Relaxed crystal structures

Pd4Al9O16 (P-3m1), relaxed in r2SCAN:
{"group": "P-3m1", "cell": {"a": 5.642, "c": 10.391}, "sites": [["Pd", "1b", 0, 0, 0.5], ["Pd", "3f", 0.5, 0, 0.5], ["Al", "1a", 0, 0, 0], ["Al", "2d", "1/3", "2/3", 0.0659], ["Al", "6i", 0.8301, 0.1699, 0.2263], ["O", "6i", 0.1544, 0.8456, 0.1097], ["O", "6i", 0.5074, 0.4926, 0.3092], ["O", "2d", "2/3", "1/3", 0.1095], ["O", "2c", 0, 0, 0.3065]]}

Sc3AlO2 (P63/mmc), relaxed in r2SCAN:
{"group": "P6_3/mmc", "cell": {"a": 3.165, "c": 19.445}, "sites": [["Sc", "2a", 0, 0, 0], ["Sc", "4f", "1/3", "2/3", 0.1326], ["Al", "2b", 0, 0, 0.25], ["O", "4f", "1/3", "2/3", 0.5631]]}

Sc3AlO2 (P63/mmc), relaxed in PBEsol:
{"group": "P6_3/mmc", "cell": {"a": 3.145, "c": 19.283}, "sites": [["Sc", "2a", 0, 0, 0], ["Sc", "4f", "1/3", "2/3", 0.1315], ["Al", "2b", 0, 0, 0.25], ["O", "4f", "1/3", "2/3", 0.564]]}

LaAl12O19 (P63/mmc), relaxed in r2SCAN:
{"group": "P6_3/mmc", "cell": {"a": 5.594, "c": 22.002}, "sites": [["La", "2d", "2/3", "1/3", 0.25], ["Al", "2a", 0, 0, 0], ["Al", "2b", 0, 0, 0.25], ["Al", "4f", "1/3", "2/3", 0.0271], ["Al", "4f", "1/3", "2/3", 0.1903], ["Al", "12k", 0.8322, 0.6644, 0.1084], ["O", "4e", 0, 0, 0.1499], ["O", "4f", "2/3", "1/3", 0.0558], ["O", "6h", 0.1826, 0.3652, 0.25], ["O", "12k", 0.1547, 0.3094, 0.0525], ["O", "12k", 0.5035, 0.007, 0.1493]]}

Al31SiO48 (R3), relaxed in r2SCAN:
{"group": "R3", "cell": {"a": 9.546, "c": 26.024}, "sites": [["Si", "3a", 0, 0, 0.1746], ["Al", "3a", 0, 0, 0.0723], ["Al", "3a", 0, 0, 0.3239], ["Al", "3a", 0, 0, 0.4258], ["Al", "3a", 0, 0, 0.5738], ["Al", "3a", 0, 0, 0.6762], ["Al", "3a", 0, 0, 0.8239], ["Al", "3a", 0, 0, 0.926], ["Al", "9b", 0.4995, -0.0003, 0.0739], ["Al", "9b", 0.5007, 0.0008, 0.176], ["Al", "9b", 0.5011, 0.0003, 0.3238], ["Al", "9b", 0.5003, -0.0013, 0.4259], ["Al", "9b", 0.4989, 0, 0.574], ["Al", "9b", 0.4997, 0.0006, 0.676], ["Al", "9b", 0.5008, 0.0022, 0.8238], ["Al", "9b", 0.4991, 0.0016, 0.9267], ["O", "9b", 0.1496, 0.0001, 0.126], ["O", "9b", 0.6534, -0.0003, 0.125], ["O", "9b", 0.1529, 0.5004, 0.125], ["O", "9b", 0.6531, 0.5002, 0.125], ["O", "9b", 0.1521, -0.0013, 0.625], ["O", "9b", 0.6532, 0.0015, 0.6244], ["O", "9b", 0.153, 0.4997, 0.625], ["O", "9b", 0.6535, 0.5003, 0.6248], ["O", "9b", 0.847, -0.0001, 0.3749], ["O", "9b", 0.348, 0.0008, 0.3753], ["O", "9b", 0.847, 0.5005, 0.3749], ["O", "9b", 0.3465, 0.4994, 0.3749], ["O", "9b", 0.8462, -0.0008, 0.875], ["O", "9b", 0.3478, 0.0002, 0.875], ["O", "9b", 0.8496, 0.5012, 0.8751], ["O", "9b", 0.3442, 0.5072, 0.8732]]}

Al13Ti3O21 (P-3), relaxed in r2SCAN:
{"group": "P-3", "cell": {"a": 4.786, "c": 33.381}, "sites": [["Ti", "6g", 0.3269, 0.0058, 0.4654], ["Al", "2c", 0, 0, 0.0574], ["Al", "2c", 0, 0, 0.1368], ["Al", "2c", 0, 0, 0.2516], ["Al", "2c", 0, 0, 0.3315], ["Al", "2d", "1/3", "2/3", 0.0073], ["Al", "2d", "1/3", "2/3", 0.1221], ["Al", "2d", "1/3", "2/3", 0.2014], ["Al", "2d", "1/3", "2/3", 0.3152], ["Al", "2d", "1/3", "2/3", 0.392], ["Al", "2d", "1/3", "2/3", 0.928], ["Al", "2d", "1/3", "2/3", 0.8132], ["Al", "2d", "1/3", "2/3", 0.7338], ["Al", "2d", "1/3", "2/3", 0.6153], ["O", "6g", 0.3606, 0.3333, 0.0324], ["O", "6g", 0.306, 0, 0.0971], ["O", "6g", 0.0273, 0.6666, 0.1618], ["O", "6g", 0.9728, 0.3334, 0.2265], ["O", "6g", 0.6942, -0.0003, 0.2911], ["O", "6g", 0.6409, 0.6638, 0.356], ["O", "6g", 0.3647, 0.3586, 0.422]]}

Al13Ta3O21 (P-3), relaxed in r2SCAN:
{"group": "P-3", "cell": {"a": 4.813, "c": 33.802}, "sites": [["Ta", "6g", 0.3293, 0.0019, 0.4623], ["Al", "2c", 0, 0, 0.0564], ["Al", "2c", 0, 0, 0.1348], ["Al", "2c", 0, 0, 0.2477], ["Al", "2c", 0, 0, 0.3267], ["Al", "2d", "1/3", "2/3", 0.0073], ["Al", "2d", "1/3", "2/3", 0.1201], ["Al", "2d", "1/3", "2/3", 0.1985], ["Al", "2d", "1/3", "2/3", 0.3103], ["Al", "2d", "1/3", "2/3", 0.3862], ["Al", "2d", "1/3", "2/3", 0.9289], ["Al", "2d", "1/3", "2/3", 0.8161], ["Al", "2d", "1/3", "2/3", 0.7377], ["Al", "2d", "1/3", "2/3", 0.6213], ["O", "6g", 0.361, 0.3333, 0.0319], ["O", "6g", 0.3057, 0, 0.0956], ["O", "6g", 0.0276, 0.6666, 0.1594], ["O", "6g", 0.9724, 0.3334, 0.2231], ["O", "6g", 0.6945, -0.0003, 0.2867], ["O", "6g", 0.6405, 0.6639, 0.3507], ["O", "6g", 0.3639, 0.3567, 0.4154]]}

Al28Ta3O45 (P321), relaxed in r2SCAN:
{"group": "P321", "cell": {"a": 4.781, "c": 33.664}, "sites": [["Ta", "3f", 0.3385, 0, 0.5], ["Al", "2c", 0, 0, 0.0394], ["Al", "2c", 0, 0, 0.1532], ["Al", "2c", 0, 0, 0.2319], ["Al", "2c", 0, 0, 0.3449], ["Al", "2c", 0, 0, 0.4212], ["Al", "2d", "1/3", "2/3", 0.0248], ["Al", "2d", "1/3", "2/3", 0.1036], ["Al", "2d", "1/3", "2/3", 0.2175], ["Al", "2d", "1/3", "2/3", 0.2962], ["Al", "2d", "1/3", "2/3", 0.4135], ["Al", "2d", "1/3", "2/3", 0.911], ["Al", "2d", "1/3", "2/3", 0.8322], ["Al", "2d", "1/3", "2/3", 0.7183], ["Al", "2d", "1/3", "2/3", 0.6391], ["O", "3e", 0.3061, 0, 0], ["O", "6g", 0.0272, 0.6667, 0.0642], ["O", "6g", 0.9728, 0.3333, 0.1284], ["O", "6g", 0.6939, 0, 0.1926], ["O", "6g", 0.6395, 0.6667, 0.2568], ["O", "6g", 0.3608, 0.333, 0.3209], ["O", "6g", 0.308, -0.002, 0.3853], ["O", "6g", 0.0367, 0.6954, 0.4509]]}

Al28Ti3O45 (P321), relaxed in r2SCAN:
{"group": "P321", "cell": {"a": 4.771, "c": 33.206}, "sites": [["Ti", "3f", 0.3423, 0, 0.5], ["Al", "2c", 0, 0, 0.0399], ["Al", "2c", 0, 0, 0.1555], ["Al", "2c", 0, 0, 0.2353], ["Al", "2c", 0, 0, 0.35], ["Al", "2c", 0, 0, 0.4273], ["Al", "2d", "1/3", "2/3", 0.0253], ["Al", "2d", "1/3", "2/3", 0.105], ["Al", "2d", "1/3", "2/3", 0.2207], ["Al", "2d", "1/3", "2/3", 0.3005], ["Al", "2d", "1/3", "2/3", 0.4196], ["Al", "2d", "1/3", "2/3", 0.9096], ["Al", "2d", "1/3", "2/3", 0.8298], ["Al", "2d", "1/3", "2/3", 0.7141], ["Al", "2d", "1/3", "2/3", 0.6338], ["O", "3e", 0.3062, 0, 0], ["O", "6g", 0.0271, 0.6667, 0.0651], ["O", "6g", 0.9729, 0.3333, 0.1303], ["O", "6g", 0.6938, 0, 0.1954], ["O", "6g", 0.6396, 0.6668, 0.2606], ["O", "6g", 0.3608, 0.3331, 0.3256], ["O", "6g", 0.3074, -0.0032, 0.3909], ["O", "6g", 0.0274, 0.688, 0.4571]]}

Al13Ti3O21 (R-3), relaxed in r2SCAN:
{"group": "R-3", "cell": {"a": 4.786, "c": 100.143}, "sites": [["Ti", "18f", 0.3242, 0.0037, 0.1551], ["Al", "6c", 0, 0, 0.0191], ["Al", "6c", 0, 0, 0.0456], ["Al", "6c", 0, 0, 0.0839], ["Al", "6c", 0, 0, 0.1105], ["Al", "6c", 0, 0, 0.3358], ["Al", "6c", 0, 0, 0.374], ["Al", "6c", 0, 0, 0.4005], ["Al", "6c", 0, 0, 0.4384], ["Al", "6c", 0, 0, 0.464], ["Al", "6c", 0, 0, 0.3093], ["Al", "6c", 0, 0, 0.2711], ["Al", "6c", 0, 0, 0.2446], ["Al", "6c", 0, 0, 0.2051], ["O", "18f", 0.3606, 0.3333, 0.0108], ["O", "18f", 0.306, 0, 0.0324], ["O", "18f", 0.0273, 0.6667, 0.0539], ["O", "18f", 0.9728, 0.3334, 0.0755], ["O", "18f", 0.6942, -0.0003, 0.097], ["O", "18f", 0.641, 0.6639, 0.1187], ["O", "18f", 0.3652, 0.359, 0.1407]]}

Al26Ti6O43 (R-3), relaxed in r2SCAN:
{"group": "R-3", "cell": {"a": 4.785, "c": 100.574}, "sites": [["Ti", "18f", 0.3262, 0.0075, 0.1544], ["Al", "6c", 0, 0, 0.019], ["Al", "6c", 0, 0, 0.0454], ["Al", "6c", 0, 0, 0.0835], ["Al", "6c", 0, 0, 0.1101], ["Al", "6c", 0, 0, 0.3358], ["Al", "6c", 0, 0, 0.3739], ["Al", "6c", 0, 0, 0.4002], ["Al", "6c", 0, 0, 0.438], ["Al", "6c", 0, 0, 0.4634], ["Al", "6c", 0, 0, 0.3094], ["Al", "6c", 0, 0, 0.2713], ["Al", "6c", 0, 0, 0.245], ["Al", "6c", 0, 0, 0.2056], ["O", "18f", 0.3606, 0.3333, 0.0107], ["O", "18f", 0.3061, 0, 0.0322], ["O", "18f", 0.0273, 0.6667, 0.0537], ["O", "18f", 0.9728, 0.3334, 0.0752], ["O", "18f", 0.6942, -0.0003, 0.0966], ["O", "18f", 0.641, 0.6636, 0.1182], ["O", "18f", 0.3637, 0.3586, 0.1401], ["O", "3b", 0, 0, 0.5]]}
